Relaxed structures: In0.9375Al0.0625As0.9375Sb0.0625/In0.6875Al0.3125As0.1875Sb0.8125 on GaSb(001)

Each layer is strained to the substrate's lattice, and an alloy is one quasirandom cell.

A superlattice of the two layers (Al7As27In41Sb21), relaxed in r2SCAN:
96
Lattice="8.6394 0 0 0 8.6394 0 0 0 37.8184" pbc="T T T"
In 0.032 4.348 0.806
In 4.282 4.333 0.816
In 4.322 8.623 0.804
In 8.634 8.607 0.886
As 2.158 4.336 2.349
As 6.475 4.333 2.281
As 2.192 8.62 2.363
As 6.445 8.623 2.365
In 2.197 2.17 3.84
In 6.44 2.191 3.819
In 6.45 6.445 3.86
In 2.187 6.465 3.887
As 8.633 2.16 5.264
As 8.632 6.477 5.333
As 4.324 2.262 5.409
As 4.326 6.371 5.435
In 4.323 0.002 6.823
In 8.634 0.029 6.787
Al 4.32 4.31 6.824
In 8.638 4.288 6.794
As 2.25 4.293 8.208
As 6.389 4.292 8.21
As 2.143 0.022 8.298
As 6.495 0.022 8.301
In 2.101 6.452 9.723
In 6.538 6.454 9.72
In 2.182 2.182 9.812
In 6.458 2.18 9.81
As 8.637 2.18 11.295
As 8.637 6.457 11.294
As 4.322 2.152 11.359
Sb 4.322 6.492 11.369
In 0.003 0.004 12.795
In 8.625 4.314 12.837
In 4.335 4.227 12.947
In 4.318 0.097 12.988
As 2.101 0.027 14.41
As 6.539 0.026 14.407
As 2.13 4.297 14.366
As 6.511 4.299 14.42
In 2.11 2.188 15.924
In 2.141 6.457 15.861
In 6.503 6.488 15.899
In 6.53 2.157 15.955
As 4.307 2.163 17.384
As 0.02 6.4 17.439
As 4.305 6.49 17.356
As 0.015 2.244 17.516
Al 0.002 4.345 18.821
In 4.341 4.338 18.88
In 0.081 8.618 18.916
In 4.226 8.637 18.887
Sb 2.056 4.343 20.463
Sb 6.607 4.357 20.507
As 2.159 8.63 20.508
Sb 6.469 8.609 20.512
In 2.128 2.084 22.085
In 2.113 6.57 22.134
In 6.528 2.145 22.183
In 6.545 6.504 22.29
Sb 4.303 2.142 23.801
Sb 0.035 2.029 23.919
Sb 4.28 6.52 23.864
Sb 0.064 6.614 24.039
In 4.328 4.309 25.501
In 8.634 4.272 25.534
In 4.255 0.037 25.612
Al 0.108 0.063 25.673
As 2.092 0.132 27.145
Sb 6.567 0.03 27.21
Sb 2.179 4.204 27.21
Sb 6.462 4.292 27.284
In 2.115 6.587 28.627
Al 2.227 2.045 28.721
Al 6.51 6.505 28.734
Al 6.385 2.127 28.831
As 4.272 2.075 30.141
Sb 4.365 6.533 30.237
Sb 0.024 2.185 30.25
Sb 8.583 6.437 30.358
In 4.297 4.189 31.733
In 4.255 0.104 31.915
Al 0.01 4.277 31.863
In 0.061 0.028 32.014
Sb 2.102 4.293 33.448
Sb 6.528 4.262 33.426
As 2.185 0.026 33.541
Sb 6.448 0.045 33.61
In 2.169 6.551 35.098
In 2.141 2.088 35.155
In 6.468 6.422 35.187
In 6.501 2.212 35.303
Sb 4.278 2.166 36.922
Sb 0.024 6.505 36.878
Sb 4.291 6.469 36.88
Sb 0.045 2.131 36.974
